Relaxed surfaces of Th3GeO8 (I-42m)

Miller indices refer to the conventional cell with roughly a = 5.5 Å, c = 11.4 Å. A slab's termination, or an adsorbate's site, needn't be the most stable one. Unless it was free, the lattice is the bulk crystal's, which may come from another functional.

A (112) slab (4 Ge, 32 O and 12 Th atoms), relaxed in r2SCAN with the first 20 atoms held:
48
Lattice="6.8672 0 0 0 7.7478 0 0 0 27.6103" pbc="T T F"
O 4.794 0 11.779
Th 2.497 0 12.006
Th 5.93 1.937 12.006
Ge 2.497 3.874 12.006
Th 5.93 5.811 12.006
O 3.32 2.373 12.569
O 3.32 5.375 12.569
O 0.826 3.874 12.683
O 0.335 0 13.403
O 3.12 0 14.229
O 5.718 2.39 14.207
O 5.718 5.357 14.207
O 2.608 3.874 14.978
Ge 0.311 0 15.205
Th 3.745 1.937 15.205
Th 0.311 3.874 15.205
Th 3.745 5.811 15.205
O 1.135 1.501 15.768
O 1.135 6.247 15.768
O 5.508 0 15.882
O 0.705 0 7.918
O 3.243 2.359 7.909
O 3.243 5.388 7.909
O 0.054 3.874 8.225
Th 1.298 1.929 8.73
Th 4.573 3.874 8.739
Th 1.298 5.819 8.73
Ge 4.716 0 9.501
O 5.516 1.516 9.496
O 5.516 6.232 9.496
O 2.999 0 9.622
O 2.489 3.874 10.218
O 1.025 1.475 11.008
O 5.336 3.874 10.995
O 1.025 6.273 11.008
O 5.015 3.874 16.544
O 3.503 1.489 17.363
O 3.503 6.259 17.363
O 0.996 3.874 17.451
O 0.356 0 18.257
Th 4.894 0 18.404
Th 1.584 1.898 18.406
Ge 4.981 3.874 18.368
Th 1.584 5.85 18.406
O 5.844 2.357 18.843
O 5.844 5.391 18.843
O 3.279 3.874 18.967
O 2.799 0 19.431

A (102) slab (6 Ge, 48 O and 18 Th atoms), relaxed in r2SCAN:
72
Lattice="5.4785 0 0 0 15.769 0 0 0 26.4971" pbc="T T F"
O 2.111 4.138 7.501
O 1.005 0.975 8.184
O 4.149 7.887 8.184
Th 2.744 2.251 8.329
O 1.017 11.014 8.295
O 3.742 15.385 8.276
Th 2.819 9.873 8.419
Th 2.844 6.004 8.473
O 3.688 12.295 8.52
O 1.575 7.956 8.631
O 4.348 4.12 8.983
Ge 3.151 13.908 8.966
O 1.501 13.889 9.6
Th 0.071 0.199 9.959
O 4.372 9.972 10.011
Th 0.099 11.892 10.095
O 3.84 1.662 10.238
O 1.086 5.568 10.172
Th 5.463 8.001 10.21
O 1.213 2.741 10.254
Ge 0.037 4.109 10.315
O 3.805 6.46 10.448
O 4.171 13.99 10.515
O 1.747 10.067 10.746
O 1.655 0.169 11.649
O 4.539 3.976 11.814
Th 2.759 2.146 12.241
O 1.012 7.642 12.244
O 0.963 12.6 12.161
Ge 2.724 10.077 12.268
O 3.773 11.538 12.276
Th 2.719 6.188 12.381
Th 2.673 14.079 12.409
O 3.733 8.612 12.463
O 1.748 4.167 12.706
O 4.277 0.185 12.871
O 1.538 10.145 13.626
O 4.487 6.163 13.791
O 0.994 1.718 14.035
Th 5.458 4.142 14.116
Th 5.413 12.02 14.088
Ge 5.463 0.253 14.229
O 1.034 14.561 14.221
O 3.751 2.688 14.253
Th 0.02 8.184 14.256
O 3.702 13.499 14.336
O 1.8 6.354 14.683
O 4.395 10.161 14.848
O 4.486 0.263 15.752
O 1.066 3.87 16.049
O 1.432 12.109 15.982
Ge 2.777 6.221 16.182
O 3.952 7.589 16.243
Th 2.724 2.329 16.287
O 3.825 4.762 16.325
O 1.1 8.668 16.259
Th 2.838 14.207 16.402
O 1.633 0.358 16.486
Th 2.81 10.131 16.538
O 4.24 12.21 16.898
O 1.609 6.21 17.514
Ge 0.412 12.191 17.531
O 4.314 2.374 17.866
Th 0.104 4.326 18.024
O 0.949 13.804 17.977
Th 0.08 0.457 18.078
Th 0.004 8.079 18.169
O 1.003 10.714 18.221
O 3.756 15.085 18.202
O 1.41 2.443 18.313
O 3.744 9.355 18.313
O 4.85 6.192 18.996

A (001) slab (4 Ge, 32 O and 12 Th atoms), relaxed in r2SCAN with the first 16 atoms held:
48
Lattice="7.7478 0 0 0 7.7478 0 0 0 26.1892" pbc="T T F"
Th 1.937 1.937 11.642
Th 5.811 1.937 11.642
Th 1.937 5.811 11.642
Th 5.811 5.811 11.642
O 0 1.484 12.709
O 3.874 2.39 12.709
O 3.874 5.357 12.709
O 0 6.264 12.709
O 2.373 0 13.48
O 5.375 0 13.48
O 1.501 3.874 13.48
O 6.247 3.874 13.48
Th 0 0 14.477
Ge 3.874 0 14.477
Ge 0 3.874 14.477
Th 3.874 3.874 14.477
O 1.603 0.001 8.05
O 6.144 -0.001 8.05
O 2.271 3.875 8.05
O 5.477 3.873 8.05
Ge 0 0 8.801
Th 3.874 0 8.84
Th 0 3.874 8.84
Ge 3.874 3.874 8.801
O 0 1.571 9.772
O 3.874 2.303 9.772
O 3.874 5.445 9.772
O 0 6.177 9.772
O 2.48 0 10.627
O 5.268 0 10.627
O 1.394 3.874 10.627
O 6.354 3.874 10.627
O 3.835 1.502 15.406
O 7.708 2.372 15.406
O 0.039 5.376 15.406
O 3.913 6.245 15.406
O 6.327 0.13 16.392
O 2.453 3.744 16.392
O 5.295 4.004 16.392
O 1.421 7.618 16.392
Th 2.473 1.645 17.375
Th 6.347 2.229 17.375
Th 1.401 5.519 17.375
Th 5.275 6.103 17.375
O 4.497 1.519 18.318
O 0.624 2.355 18.318
O 7.124 5.393 18.318
O 3.25 6.229 18.318

A (103) slab (4 Ge, 32 O and 12 Th atoms), relaxed in r2SCAN with the first 18 atoms held:
48
Lattice="5.4785 0 0 -2.7392 9.9841 0 0 0 27.7878" pbc="T T F"
O 3.788 5.616 11.635
O -1.049 9.082 11.835
Th 0 7.085 11.917
O 4.417 2.913 12.563
Th 2.739 0.966 12.695
O 1.678 9.002 12.827
Th 2.739 4.83 13.473
O 1.69 2.833 13.555
O 1.049 6.3 13.755
O -1.678 7.255 14.033
Ge 2.739 8.695 14.251
O 1.061 0.151 14.469
O 3.788 1.107 14.746
O -1.049 4.573 14.947
Th 0 2.576 15.029
O 1.678 8.388 15.674
Th 0 6.44 15.806
O 1.678 4.493 15.939
O 1.332 6.319 7.921
O 2.057 3.558 8.43
O 1.031 9.285 8.396
O 1.051 0.435 8.555
Ge 0.57 7.64 8.699
Th 2.834 1.602 8.79
O -1.024 7.338 9.431
Th 2.773 5.288 9.477
O 4.357 3.466 9.786
Th 2.845 9.474 10.239
O 1.599 7.416 10.282
O 3.828 0.849 10.664
O 1.128 1.829 10.925
Ge -0.002 3.218 11.136
O 1.093 4.667 11.256
Th 2.718 0.247 16.63
O -1.101 8.227 16.61
O 1.078 1.84 16.811
O 3.804 2.661 17.192
Ge 2.699 4.075 17.343
O 3.877 5.418 17.633
O 0.956 6.693 18.029
O 4.253 -0.001 18.286
Th 2.856 8.089 18.262
O 1.383 0.012 18.713
O 1.529 3.866 18.662
Th 0.064 1.839 18.813
Th -0.187 5.477 19.543
O -1.722 6.977 19.962
O -0.79 3.485 20.064

A (110) slab (6 Ge, 48 O and 18 Th atoms), relaxed in r2SCAN:
72
Lattice="7.7478 0 0 0 11.3404 0 0 0 27.2416" pbc="T T F"
O 2.41 1.67 7.833
O 5.338 1.67 7.833
Th 3.874 0.121 7.915
O 1.536 10.151 7.958
O 6.212 10.151 7.958
Ge 0 10.762 8.524
O 0 3.806 9.128
O 3.874 9.633 9.306
O 0 0.942 9.407
Th 1.878 2.822 9.595
Th 5.87 2.822 9.595
O 3.874 7.026 9.597
Th 2.042 8.446 9.84
Th 5.706 8.446 9.84
O 3.874 3.995 9.954
O 3.874 0.965 10.148
O 0 9.695 10.063
O 0 6.945 10.297
O 1.489 1.789 11.628
O 6.259 1.789 11.628
O 1.486 4.75 11.645
O 6.261 4.75 11.645
Th 3.874 5.683 11.567
Ge 0 5.765 11.645
O 2.38 10.303 11.639
O 5.368 10.303 11.639
Ge 3.874 11.329 11.658
Th 0 0.059 11.787
O 2.371 7.478 11.786
O 5.376 7.478 11.786
O 3.874 1.008 13.124
O 3.874 3.94 13.089
O 0 9.546 13.127
O 0 6.666 13.234
Th 1.948 2.866 13.528
Th 5.8 2.866 13.528
Th 1.948 8.536 13.713
Th 5.8 8.536 13.713
O 0 0.996 14.007
O 0 3.876 14.114
O 3.874 6.678 14.118
O 3.874 9.61 14.153
O 2.371 1.808 15.456
O 5.376 1.808 15.456
Th 0 5.729 15.455
Ge 0 0.095 15.596
O 2.38 4.633 15.603
O 5.368 4.633 15.603
Ge 3.874 5.659 15.583
O 1.489 7.459 15.614
O 6.259 7.459 15.614
O 1.486 10.42 15.597
O 6.261 10.42 15.597
Th 3.874 0.013 15.674
O 0 1.275 16.945
O 3.874 6.636 17.094
O 0 4.025 17.179
O 3.874 9.665 17.288
Th 2.042 2.776 17.402
Th 5.706 2.776 17.402
O 3.874 1.356 17.645
Th 1.878 8.492 17.646
Th 5.87 8.492 17.646
O 0 6.612 17.835
O 3.874 3.962 17.936
O 0 9.476 18.114
Ge 0 5.091 18.717
O 1.536 4.48 19.284
O 6.212 4.48 19.284
Th 3.874 5.792 19.327
O 2.41 7.34 19.409
O 5.338 7.34 19.409
